Relaxed structures from a DFT study of Ti in place of Hf at the 180° domain wall on (010) in polar orthorhombic (Pca21) HfO2

They can include metastable forms and reference structures, such as a clean host or a free molecule. Learned potentials proposed many of the starting structures, and made any amorphous part.

The defect with the wall at one place (Hf71O144Ti), relaxed in r2SCAN+rVV10:
216
Lattice="5.0433 5.2312 0 -5.0433 5.2312 0 -0.0006 0.0002 45.3435" pbc="T T T"
Hf 0.077 2.527 1.203
Hf -2.444 5.322 1.204
Hf 2.599 5.322 1.204
Hf 0.077 7.759 1.203
O 1.798 1.89 2.229
O -0.724 5.961 2.229
O 4.319 5.961 2.229
O 1.798 7.121 2.229
O -0.796 3.377 2.818
O -3.318 4.473 2.818
O 1.726 4.473 2.818
O -0.796 8.608 2.818
Hf -2.524 2.767 3.873
Hf 2.52 2.767 3.873
Hf -0.002 5.083 3.874
Hf -0.002 10.314 3.874
O -1.249 1.419 4.868
O -3.771 6.431 4.868
O 1.273 6.432 4.868
O -1.249 6.65 4.868
O 1.274 3.823 5.236
O -1.248 4.027 5.236
O 3.796 4.027 5.236
O 1.274 9.055 5.236
Hf 0.01 2.456 6.226
Hf -2.512 5.394 6.226
Hf 2.532 5.394 6.226
Hf 0.01 7.687 6.226
O 1.82 1.918 7.221
O -0.701 5.933 7.221
O 4.342 5.933 7.221
O 1.82 7.149 7.221
O -0.701 3.316 7.918
O -3.223 4.535 7.918
O 1.821 4.535 7.918
O -0.701 8.547 7.918
Hf -2.513 2.779 8.908
Hf 2.53 2.779 8.908
Hf 0.009 5.071 8.908
Hf 0.008 10.303 8.908
O -1.253 1.411 9.903
O -3.774 6.44 9.903
O 1.269 6.44 9.903
O -1.253 6.642 9.903
O 1.271 3.815 10.271
O -1.25 4.035 10.271
O 3.793 4.035 10.271
O 1.271 9.046 10.271
Hf -0.007 2.468 11.261
Hf -2.529 5.383 11.261
Hf 2.515 5.383 11.261
Hf -0.007 7.699 11.261
O 1.718 1.856 12.322
O -0.804 5.995 12.322
O 4.239 5.995 12.322
O 1.718 7.087 12.322
O -0.73 3.345 12.909
O -3.252 4.506 12.909
O 1.791 4.506 12.909
O -0.73 8.577 12.91
Hf -2.452 2.709 13.931
Hf 2.592 2.708 13.93
Hf 0.07 5.143 13.93
Hf 0.07 10.374 13.93
O -1.272 1.471 15.153
O 1.255 3.684 15.151
O -1.267 4.168 15.15
O 3.776 4.168 15.151
O -3.794 6.381 15.152
O 1.25 6.381 15.152
O -1.272 6.702 15.153
O 1.254 8.916 15.151
Hf -0.086 2.709 16.366
Hf -2.607 5.143 16.366
Hf 2.436 5.143 16.366
Hf -0.086 7.941 16.366
O -1.809 3.345 17.391
O -4.33 4.508 17.392
O 0.712 4.509 17.39
O -1.809 8.576 17.392
O 0.781 1.86 17.983
O -1.741 5.993 17.983
O 3.302 5.993 17.983
O 0.78 7.092 17.983
Hf -0.012 0.154 19.037
Hf -0.012 5.385 19.037
Hf -2.534 7.699 19.037
Hf 2.509 7.701 19.037
O 1.233 3.818 20.027
O -1.289 4.035 20.029
O 3.756 4.035 20.03
O 1.232 9.05 20.032
O -1.29 1.412 20.398
O -3.812 6.441 20.402
O 1.232 6.444 20.4
O -1.289 6.642 20.4
Hf -0.029 2.782 21.389
Hf -2.548 5.071 21.39
Hf 2.493 5.073 21.387
Hf -0.029 8.013 21.388
O -1.848 3.312 22.379
O 3.196 3.316 22.377
O -4.362 4.535 22.389
O 0.673 4.543 22.371
O 0.68 1.923 23.084
O -1.844 5.931 23.083
O 3.199 5.936 23.081
O 0.674 7.16 23.089
Hf -0.029 0.174 24.072
Hf -0.021 5.396 24.072
Hf -2.544 7.685 24.07
Hf 2.488 7.686 24.077
O 1.229 3.831 25.036
O -1.296 4.022 25.041
O 3.753 4.021 25.04
O 1.221 9.067 25.097
O -1.29 1.404 25.431
O -3.813 6.446 25.448
O 1.235 6.443 25.436
O -1.284 6.628 25.438
Hf -0.026 2.779 26.411
Hf -2.544 5.07 26.415
Hf 2.506 5.066 26.415
Hf -0.039 8.006 26.428
O -1.861 3.305 27.375
O 0.688 4.522 27.394
O -1.883 8.508 27.355
O 0.626 9.803 27.499
O 0.644 1.888 28.113
O -1.804 5.924 28.08
O 3.279 5.898 28.105
O 0.724 7.138 28.078
Ti -0.024 0.193 29.038
Hf 0.005 5.402 29.085
Hf -2.544 7.658 29.067
Hf 2.54 7.671 29.09
O 1.285 3.823 30.037
O -1.244 4.008 30.026
O 3.841 4.056 29.977
O 1.284 9.051 30.037
O -1.249 1.385 30.427
O -3.822 6.391 30.367
O 1.265 6.444 30.433
O -1.276 6.637 30.43
Hf 0.007 2.773 31.39
Hf -2.537 5.054 31.379
Hf 2.56 5.062 31.377
Hf 0.015 8.033 31.375
O -1.818 8.54 32.349
O -1.817 3.3 32.367
O -4.34 4.535 32.386
O 0.709 4.536 32.369
O 0.717 1.914 33.075
O -1.826 5.916 33.086
O 3.229 5.921 33.09
O 0.698 7.16 33.086
Hf 0.01 0.169 34.08
Hf 0.008 5.398 34.057
Hf -2.507 7.676 34.063
Hf 2.525 7.676 34.069
O 1.269 3.834 35.037
O -1.254 4.007 35.038
O 3.789 4.006 35.035
O 1.268 9.069 35.045
O -1.255 1.393 35.441
O -3.774 6.456 35.438
O 1.266 6.45 35.437
O -1.256 6.625 35.439
Hf 0.009 2.786 36.405
Hf -2.511 5.063 36.406
Hf 2.528 5.061 36.405
Hf 0.007 8.012 36.407
O -1.814 3.311 37.398
O -4.337 4.538 37.396
O 0.707 4.537 37.397
O -1.815 8.541 37.397
O 0.697 1.924 38.107
O -1.823 5.924 38.107
O 3.217 5.923 38.107
O 0.698 7.154 38.108
Hf -0.005 0.164 39.089
Hf -0.004 5.394 39.091
Hf -2.526 7.683 39.09
Hf 2.518 7.683 39.09
O 1.256 3.825 40.083
O -1.265 4.023 40.083
O 3.778 4.022 40.083
O 1.256 9.056 40.082
O -1.268 1.416 40.454
O -3.79 6.431 40.454
O 1.254 6.431 40.455
O -1.268 6.647 40.455
Hf 0.008 2.767 41.441
Hf -2.514 5.08 41.441
Hf 2.53 5.08 41.441
Hf 0.008 7.998 41.441
O -1.721 3.376 42.501
O -4.242 4.471 42.501
O 0.801 4.471 42.501
O -1.721 8.607 42.501
O 0.725 1.889 43.092
O -1.797 5.958 43.092
O 3.246 5.958 43.092
O 0.725 7.12 43.092
Hf -0.075 0.091 44.111
Hf -0.075 5.322 44.111
Hf -2.597 7.757 44.111
Hf 2.446 7.757 44.111
O -1.261 1.55 45.332
O 1.265 3.764 45.332
O -1.257 4.085 45.334
O 3.786 4.085 45.334
O -3.783 6.299 45.332
O 1.26 6.299 45.332
O -1.261 6.781 45.332
O 1.265 8.995 45.332

The defect with the wall at one place (Hf71O144Ti), relaxed in r2SCAN+rVV10:
216
Lattice="5.0433 5.2312 0 -5.0433 5.2312 0 -0.0006 0.0002 45.3435" pbc="T T T"
O -1.301 1.547 0.015
O 1.225 3.761 0.018
O -1.296 4.081 0.016
O 3.747 4.082 0.017
O -3.823 6.295 0.015
O 1.22 6.295 0.014
O -1.301 6.779 0.015
O 1.225 8.992 0.017
Hf 0.039 2.522 1.231
Hf -2.483 5.319 1.231
Hf 2.56 5.319 1.231
Hf 0.039 7.753 1.231
O 1.762 1.886 2.256
O -0.759 5.954 2.254
O 4.283 5.955 2.256
O 1.762 7.117 2.255
O -0.828 3.371 2.847
O -3.35 4.469 2.847
O 1.694 4.47 2.847
O -0.829 8.603 2.847
Hf -2.556 2.762 3.901
Hf 2.487 2.763 3.902
Hf -0.035 5.078 3.901
Hf -0.035 10.308 3.901
O -1.279 1.413 4.896
O -3.802 6.427 4.895
O 1.242 6.427 4.894
O -1.28 6.645 4.892
O 1.242 3.82 5.264
O -1.279 4.018 5.265
O 3.765 4.021 5.266
O 1.243 9.051 5.263
Hf -0.018 2.45 6.253
Hf -2.54 5.389 6.251
Hf 2.501 5.392 6.255
Hf -0.018 7.68 6.253
O 1.801 1.916 7.242
O -0.72 5.919 7.235
O 1.801 7.15 7.244
O 4.314 5.928 7.254
O -3.246 4.526 7.946
O 1.797 4.531 7.948
O -0.727 8.539 7.949
O -0.721 3.303 7.953
Hf -2.535 2.776 8.942
Hf 2.498 2.778 8.935
Hf -0.026 5.066 8.936
Hf -0.017 10.288 8.936
O -3.8 6.441 9.904
O 1.249 6.441 9.906
O -1.276 6.631 9.9
O -1.267 1.396 9.962
O 1.237 3.835 10.303
O -1.281 4.019 10.301
O 3.766 4.017 10.313
O 1.243 9.058 10.295
Hf -0.007 2.456 11.293
Hf -2.552 5.396 11.279
Hf 2.498 5.392 11.279
Hf -0.021 7.683 11.275
O 1.837 1.955 12.219
O 1.814 7.156 12.239
O -0.734 5.94 12.258
O 4.372 5.89 12.364
O -0.769 3.324 12.943
O 1.757 4.538 12.944
O -3.323 4.564 12.969
O -0.691 8.574 12.977
Hf 2.497 2.805 13.931
Hf -0.051 5.061 13.949
Ti -0.023 10.269 13.903
Hf -2.587 2.792 13.954
O -3.888 6.407 14.841
O -1.331 1.411 14.901
O 1.197 6.455 14.891
O -1.332 6.639 14.901
O 3.776 4.071 15.232
O 1.229 3.825 15.295
O -1.312 4.019 15.297
O 1.202 9.078 15.291
Hf -0.062 2.429 16.239
Hf -2.607 5.401 16.24
Hf 2.49 5.409 16.243
Hf -0.054 7.689 16.254
O 1.771 1.923 17.213
O -0.756 5.927 17.233
O 4.293 5.928 17.25
O 1.771 7.163 17.232
O -0.764 8.548 17.939
O -0.744 3.302 17.95
O -3.275 4.542 17.954
O 1.78 4.547 17.951
Hf -2.571 2.787 18.933
Hf 2.46 2.787 18.927
Hf -0.054 5.065 18.921
Hf -0.056 10.294 18.944
O -1.315 1.394 19.909
O -3.836 6.457 19.899
O 1.207 6.456 19.902
O -1.316 6.629 19.901
O 1.21 3.838 20.303
O -1.312 4.013 20.301
O 3.728 4.006 20.302
O 1.209 9.07 20.306
Hf -0.054 2.451 21.271
Hf -2.574 5.401 21.269
Hf 2.465 5.4 21.269
Hf -0.056 7.677 21.269
O 1.768 1.921 22.261
O -0.753 5.925 22.261
O 4.291 5.925 22.26
O 1.768 7.151 22.262
O -0.744 3.308 22.972
O -3.263 4.54 22.971
O 1.777 4.539 22.971
O -0.743 8.539 22.971
Hf -2.564 2.779 23.954
Hf 2.48 2.779 23.954
Hf -0.042 5.068 23.955
Hf -0.041 10.299 23.953
O -1.303 1.407 24.947
O -3.824 6.44 24.947
O 1.219 6.44 24.947
O -1.303 6.638 24.947
O 1.222 3.815 25.318
O -1.3 4.032 25.319
O 3.743 4.032 25.318
O 1.222 9.046 25.318
Hf -0.055 2.464 26.305
Hf -2.577 5.382 26.305
Hf 2.467 5.382 26.305
Hf -0.055 7.696 26.305
O 1.671 1.854 27.366
O -0.85 5.992 27.366
O 4.193 5.992 27.366
O 1.671 7.085 27.366
O -0.772 3.342 27.955
O -3.294 4.503 27.955
O 1.75 4.503 27.955
O -0.772 8.574 27.955
Hf -2.494 2.705 28.975
Hf 2.55 2.705 28.975
Hf 0.028 5.141 28.975
Hf 0.028 10.372 28.975
O -1.312 1.468 30.197
O 1.214 3.682 30.195
O -1.307 4.164 30.195
O 3.736 4.164 30.195
O -3.834 6.378 30.197
O 1.209 6.378 30.197
O -1.313 6.699 30.197
O 1.214 8.913 30.195
Hf -0.124 2.705 31.411
Hf -2.646 5.141 31.411
Hf 2.398 5.141 31.411
Hf -0.124 7.936 31.411
O -1.845 3.342 32.436
O 3.198 3.343 32.436
O 0.676 4.503 32.436
O 0.677 9.734 32.436
O 0.748 1.856 33.026
O -1.774 5.99 33.026
O 3.269 5.99 33.026
O 0.748 7.087 33.026
Hf -0.046 0.149 34.081
Hf -0.046 5.381 34.081
Hf -2.567 7.696 34.081
Hf 2.476 7.696 34.081
O 1.201 3.813 35.075
O -1.32 4.032 35.075
O 3.723 4.032 35.075
O 1.201 9.045 35.075
O -1.321 1.408 35.444
O -3.843 6.436 35.444
O 1.2 6.436 35.444
O -1.321 6.64 35.444
Hf -0.058 2.776 36.434
Hf -2.579 5.069 36.434
Hf 2.464 5.069 36.434
Hf -0.058 8.007 36.434
O -1.868 3.314 37.428
O 3.175 3.314 37.428
O 0.654 4.531 37.428
O 0.654 9.762 37.428
O 0.653 1.916 38.126
O -1.868 5.928 38.126
O 3.175 5.929 38.126
O 0.653 7.147 38.126
Hf -0.056 0.161 39.116
Hf -0.056 5.392 39.116
Hf -2.578 7.684 39.116
Hf 2.465 7.684 39.116
O 1.205 3.821 40.111
O -1.317 4.024 40.111
O 3.726 4.024 40.111
O 1.205 9.052 40.111
O -1.319 1.417 40.479
O -3.841 6.428 40.479
O 1.203 6.428 40.479
O -1.319 6.648 40.479
Hf -0.041 2.764 41.469
Hf -2.563 5.08 41.468
Hf 2.481 5.08 41.469
Hf -0.041 7.995 41.469
O -1.765 3.376 42.529
O -4.287 4.468 42.529
O 0.757 4.468 42.53
O -1.765 8.607 42.529
O 0.683 1.887 43.117
O -1.839 5.958 43.117
O 3.205 5.958 43.117
O 0.683 7.118 43.117
Hf 2.404 2.523 44.138
Hf -0.118 5.32 44.138
Hf 4.926 5.32 44.138
Hf 2.404 7.755 44.139

The defect with the wall at one place (Hf71O144Ti), relaxed in r2SCAN+rVV10:
216
Lattice="5.0433 5.2312 0 -5.0433 5.2312 0 -0.0006 0.0002 45.3435" pbc="T T T"
O -1.26 4.085 -0.004
O 3.784 4.085 -0.004
Hf 0.073 2.528 1.209
Hf -2.448 5.323 1.21
Hf 2.595 5.323 1.21
Hf 0.073 7.759 1.209
O 1.794 1.891 2.235
O -0.727 5.961 2.235
O 4.316 5.961 2.235
O 1.794 7.122 2.235
O -0.798 3.377 2.825
O -3.32 4.475 2.825
O 1.724 4.475 2.825
O -0.798 8.608 2.825
Hf -2.527 2.768 3.88
Hf 2.516 2.768 3.88
Hf -0.005 5.083 3.88
Hf -0.005 10.315 3.88
O -1.252 1.419 4.874
O -3.774 6.433 4.874
O 1.269 6.433 4.874
O -1.252 6.651 4.874
O 1.271 3.824 5.243
O -1.251 4.028 5.243
O 3.792 4.028 5.243
O 1.271 9.056 5.243
Hf 0.006 2.457 6.232
Hf -2.515 5.395 6.232
Hf 2.528 5.395 6.232
Hf 0.007 7.689 6.232
O 1.817 1.919 7.227
O -0.705 5.934 7.227
O 4.338 5.934 7.227
O 1.817 7.15 7.227
O -0.705 3.317 7.925
O -3.226 4.536 7.925
O 1.817 4.536 7.925
O -0.704 8.548 7.925
Hf -2.517 2.781 8.914
Hf 2.526 2.78 8.915
Hf 0.005 5.072 8.915
Hf 0.005 10.304 8.915
O -1.257 1.412 9.909
O -3.778 6.441 9.91
O 1.265 6.441 9.909
O -1.257 6.643 9.91
O 1.267 3.816 10.278
O -1.254 4.037 10.277
O 3.789 4.037 10.277
O 1.267 9.048 10.278
Hf -0.011 2.469 11.267
Hf -2.533 5.384 11.267
Hf 2.511 5.385 11.267
Hf -0.011 7.7 11.267
O 1.713 1.857 12.329
O -0.808 5.997 12.328
O 4.236 5.996 12.327
O 1.714 7.089 12.327
O -0.736 3.347 12.915
O -3.256 4.508 12.918
O 1.788 4.508 12.915
O -0.734 8.578 12.916
Hf -2.458 2.711 13.937
Hf 2.588 2.71 13.936
Hf 0.065 5.142 13.936
Hf 0.066 10.376 13.937
O -1.277 1.472 15.155
O 1.25 3.684 15.155
O -1.272 4.168 15.157
O 3.773 4.169 15.158
O -3.8 6.38 15.164
O 1.244 6.383 15.157
O -1.277 6.702 15.157
O 1.248 8.917 15.161
Hf -0.09 2.709 16.373
Hf -2.611 5.143 16.375
Hf 2.432 5.147 16.37
Hf -0.092 7.938 16.372
O -1.809 3.347 17.402
O -4.321 4.497 17.416
O 0.711 4.509 17.391
O -1.81 8.583 17.399
O 0.781 1.857 17.986
O -1.74 5.999 17.982
O 3.301 6.003 17.981
O 0.776 7.092 17.988
Hf -0.024 0.157 19.042
Hf -0.014 5.379 19.04
Hf -2.538 7.703 19.039
Hf 2.493 7.707 19.046
O 1.22 3.809 20.026
O -1.305 4.046 20.032
O 3.745 4.045 20.031
O 1.214 9.045 20.09
O -1.297 1.42 20.391
O -3.819 6.431 20.41
O 1.228 6.429 20.396
O -1.291 6.643 20.398
Hf -0.034 2.773 21.394
Hf -2.553 5.076 21.398
Hf 2.497 5.073 21.398
Hf -0.049 7.999 21.41
O 3.162 3.282 22.34
O -1.858 3.311 22.361
O 0.689 4.519 22.379
O 0.628 9.8 22.486
O 0.654 1.884 23.087
O -1.794 5.932 23.052
O 3.287 5.905 23.077
O 0.733 7.133 23.051
Ti -0.022 0.19 24.019
Hf -2.545 7.66 24.046
Hf 0.004 5.4 24.065
Hf 2.54 7.673 24.07
O 1.283 3.822 25.02
O -1.246 4.01 25.009
O 3.839 4.058 24.958
O 1.282 9.049 25.02
O -3.824 6.39 25.346
O -1.25 1.386 25.407
O 1.263 6.443 25.412
O -1.278 6.639 25.409
Hf 0.004 2.773 26.372
Hf -2.539 5.055 26.36
Hf 2.558 5.063 26.357
Hf 0.013 8.033 26.357
O -1.82 3.301 27.349
O 0.707 4.537 27.35
O -1.82 8.54 27.33
O -4.343 4.536 27.366
O 0.716 1.915 28.056
O -1.827 5.917 28.067
O 3.227 5.921 28.071
O 0.697 7.16 28.067
Hf 0.007 5.399 29.038
Hf -2.508 7.676 29.044
Hf 0.009 0.169 29.061
Hf 2.524 7.676 29.051
O 1.268 3.835 30.016
O -1.255 4.006 30.017
O 3.788 4.005 30.015
O 1.267 9.07 30.024
O -1.256 1.391 30.424
O -3.776 6.458 30.42
O 1.264 6.452 30.419
O -1.257 6.623 30.421
Hf 0.007 2.788 31.385
Hf -2.513 5.062 31.386
Hf 2.526 5.06 31.385
Hf 0.005 8.014 31.387
O -1.825 3.306 32.372
O -4.348 4.544 32.37
O 0.696 4.543 32.371
O -1.826 8.536 32.371
O 0.693 1.928 33.093
O -1.827 5.92 33.093
O 3.213 5.919 33.093
O 0.694 7.159 33.093
Hf 0.002 0.169 34.072
Hf 0.002 5.401 34.074
Hf -2.52 7.678 34.073
Hf 2.524 7.678 34.073
O 1.262 3.839 35.044
O -1.26 4.009 35.044
O 3.783 4.008 35.044
O 1.262 9.07 35.044
O -1.262 1.394 35.445
O -3.783 6.454 35.445
O 1.26 6.454 35.445
O -1.262 6.625 35.445
Hf 0.002 2.784 36.411
Hf -2.52 5.064 36.411
Hf 2.524 5.064 36.411
Hf 0.002 8.016 36.411
O -1.821 3.311 37.402
O -4.343 4.537 37.402
O 0.7 4.537 37.402
O -1.821 8.542 37.402
O 0.691 1.924 38.113
O -1.831 5.924 38.113
O 3.213 5.924 38.113
O 0.691 7.155 38.113
Hf -0.01 0.164 39.096
Hf -0.01 5.395 39.096
Hf -2.532 7.684 39.096
Hf 2.511 7.684 39.096
O 1.251 3.825 40.088
O -1.271 4.023 40.088
O 3.773 4.023 40.088
O 1.251 9.056 40.088
O -1.274 1.417 40.46
O -3.795 6.432 40.46
O 1.248 6.432 40.46
O -1.274 6.648 40.46
Hf 0.003 2.768 41.447
Hf -2.518 5.081 41.447
Hf 2.525 5.081 41.447
Hf 0.003 7.999 41.447
O -1.724 3.377 42.508
O -4.246 4.471 42.508
O 0.798 4.471 42.508
O -1.724 8.609 42.508
O 0.72 1.89 43.097
O -1.802 5.959 43.097
O 3.242 5.959 43.097
O 0.72 7.121 43.097
Hf -0.079 0.092 44.117
Hf -0.079 5.323 44.117
Hf -2.601 7.758 44.117
Hf 2.442 7.758 44.117
O -1.266 1.551 45.337
O 1.261 3.765 45.339
O -3.787 6.3 45.338
O 1.256 6.3 45.338
O -1.266 6.782 45.337
O 1.261 8.996 45.339

The defect with the wall at one place (Hf71O144Ti), relaxed in r2SCAN+rVV10:
216
Lattice="5.0433 5.2312 0 -5.0433 5.2312 0 -0.0006 0.0002 45.3435" pbc="T T T"
O 1.258 3.765 -0.004
O 1.258 8.996 -0.004
Hf 0.071 2.527 1.211
Hf -2.452 5.322 1.211
Hf 2.591 5.322 1.211
Hf 0.071 7.758 1.211
O 1.792 1.889 2.235
O -0.73 5.958 2.234
O 4.314 5.958 2.234
O 1.791 7.12 2.235
O -0.804 3.374 2.826
O -3.325 4.472 2.826
O 1.718 4.472 2.826
O -0.804 8.605 2.826
Hf -2.534 2.766 3.882
Hf 2.51 2.766 3.882
Hf -0.012 5.079 3.881
Hf -0.012 10.311 3.881
O -1.259 1.414 4.873
O -3.781 6.43 4.873
O 1.262 6.431 4.873
O -1.26 6.645 4.873
O 1.262 3.823 5.244
O -1.259 4.022 5.244
O 3.784 4.022 5.244
O 1.262 9.054 5.244
Hf -0.001 2.451 6.233
Hf -2.522 5.393 6.233
Hf 2.521 5.393 6.233
Hf 0 7.682 6.233
O 1.818 1.92 7.221
O -0.704 5.923 7.221
O 4.34 5.923 7.22
O 1.818 7.151 7.221
O -0.711 3.307 7.93
O -3.233 4.535 7.93
O 1.811 4.535 7.93
O -0.711 8.539 7.93
Hf -2.534 2.781 8.918
Hf 2.509 2.781 8.918
Hf -0.012 5.061 8.918
Hf -0.013 10.292 8.918
O -1.272 1.392 9.89
O -3.794 6.45 9.89
O 1.249 6.45 9.89
O -1.273 6.623 9.891
O 1.25 3.833 10.288
O -1.272 4.008 10.288
O 3.772 4.008 10.288
O 1.25 9.065 10.288
Hf -0.015 2.445 11.258
Hf -2.537 5.396 11.258
Hf 2.507 5.395 11.258
Hf -0.015 7.677 11.258
O 1.805 1.917 12.249
O -0.716 5.923 12.248
O 4.328 5.922 12.248
O 1.806 7.149 12.247
O -0.713 3.305 12.957
O -3.233 4.536 12.959
O 1.811 4.535 12.958
O -0.71 8.535 12.959
Hf -2.533 2.778 13.942
Hf 2.511 2.774 13.944
Hf -0.012 5.063 13.942
Hf -0.01 10.296 13.943
O -1.273 1.404 14.93
O -3.793 6.435 14.938
O 1.247 6.439 14.931
O -1.275 6.631 14.935
O 1.249 3.811 15.303
O -1.273 4.027 15.306
O 3.772 4.025 15.306
O 1.251 9.045 15.311
Hf -0.03 2.462 16.295
Hf -2.551 5.375 16.299
Hf 2.496 5.382 16.287
Hf -0.026 7.69 16.293
O -0.819 5.984 17.346
O 4.23 5.978 17.34
O 1.708 7.087 17.349
O 1.699 1.848 17.357
O -0.758 3.33 17.943
O 1.775 4.495 17.929
O -0.737 8.567 17.949
O -3.271 4.502 17.963
Hf -2.493 2.713 18.979
Hf 2.574 2.714 18.956
Hf 0.054 5.129 18.956
Hf 0.046 10.379 18.965
O -1.284 1.475 20.167
O 1.233 3.682 20.171
O -1.295 4.173 20.176
O 3.756 4.176 20.179
O -3.812 6.373 20.195
O 1.242 6.377 20.151
O -1.287 6.696 20.17
O 1.223 8.923 20.242
Hf -0.092 2.693 21.395
Hf -2.616 5.149 21.403
Hf 2.431 5.157 21.407
Hf -0.129 7.908 21.404
O 3.202 3.334 22.377
O -1.812 3.354 22.404
O 0.728 4.477 22.416
O -4.359 4.53 22.544
O -1.658 6.022 22.944
O 0.874 7.053 22.936
O 0.797 1.82 22.987
O 3.415 5.976 22.991
Ti 0.004 0.166 24.004
Hf 0.021 5.387 24.046
Hf -2.531 7.684 24.029
Hf 2.555 7.689 24.058
O 1.291 3.804 25.03
O -1.24 4.041 25.014
O 3.848 4.089 24.96
O 1.292 9.021 25.038
O -3.82 6.376 25.315
O -1.252 1.411 25.394
O 1.264 6.431 25.381
O -1.275 6.656 25.381
Hf 0.007 2.775 26.372
Hf -2.537 5.066 26.36
Hf 2.564 5.077 26.356
Hf 0.014 8.029 26.359
O -1.806 8.552 27.331
O -1.801 3.316 27.356
O -4.33 4.537 27.369
O 0.724 4.54 27.353
O 0.738 1.914 28.044
O -1.805 5.932 28.055
O 3.247 5.935 28.063
O 0.72 7.16 28.056
Hf 0.018 5.403 29.035
Hf -2.497 7.685 29.041
Hf 2.536 7.684 29.05
Hf 0.019 0.174 29.058
O 1.277 3.839 30.016
O -1.246 4.016 30.018
O 3.797 4.014 30.014
O 1.276 9.074 30.024
O -1.246 1.4 30.421
O -3.766 6.464 30.415
O 1.274 6.457 30.415
O -1.248 6.632 30.416
Hf 0.016 2.794 31.385
Hf -2.505 5.069 31.385
Hf 2.534 5.067 31.384
Hf 0.014 8.02 31.387
O -1.816 3.313 32.371
O 0.706 4.549 32.37
O -4.339 4.55 32.369
O -1.817 8.542 32.37
O 0.703 1.933 33.09
O -1.818 5.928 33.091
O 3.222 5.926 33.09
O 0.703 7.164 33.091
Hf 0.009 0.175 34.071
Hf 0.009 5.406 34.074
Hf -2.513 7.684 34.072
Hf 2.531 7.684 34.072
O 1.267 3.844 35.043
O -1.254 4.015 35.044
O 3.789 4.015 35.043
O 1.267 9.075 35.043
O -1.255 1.4 35.443
O -3.777 6.46 35.443
O 1.266 6.46 35.444
O -1.255 6.631 35.444
Hf 0.007 2.789 36.411
Hf -2.515 5.069 36.411
Hf 2.529 5.069 36.411
Hf 0.007 8.021 36.411
O -1.817 3.315 37.402
O -4.339 4.543 37.401
O 0.705 4.543 37.402
O -1.817 8.547 37.401
O 0.695 1.928 38.112
O -1.827 5.929 38.112
O 3.217 5.929 38.112
O 0.695 7.16 38.112
Hf -0.007 0.168 39.096
Hf -0.008 5.399 39.096
Hf -2.529 7.689 39.096
Hf 2.514 7.689 39.096
O 1.252 3.829 40.088
O -1.269 4.028 40.088
O 3.774 4.028 40.088
O 1.252 9.06 40.088
O -1.272 1.421 40.459
O -3.793 6.436 40.46
O 1.25 6.436 40.459
O -1.271 6.652 40.46
Hf 0.004 2.771 41.448
Hf -2.518 5.085 41.447
Hf 2.526 5.085 41.447
Hf 0.004 8.002 41.448
O -1.724 3.38 42.508
O -4.245 4.475 42.508
O 0.798 4.475 42.508
O -1.724 8.612 42.508
O 0.72 1.892 43.097
O -1.801 5.963 43.097
O 3.242 5.963 43.097
O 0.72 7.123 43.097
Hf -0.081 0.093 44.118
Hf -0.081 5.324 44.118
Hf -2.602 7.76 44.118
Hf 2.441 7.76 44.118
O -1.268 1.551 45.338
O -1.264 4.086 45.338
O 3.779 4.086 45.338
O -3.789 6.3 45.337
O 1.254 6.3 45.337
O -1.268 6.782 45.338
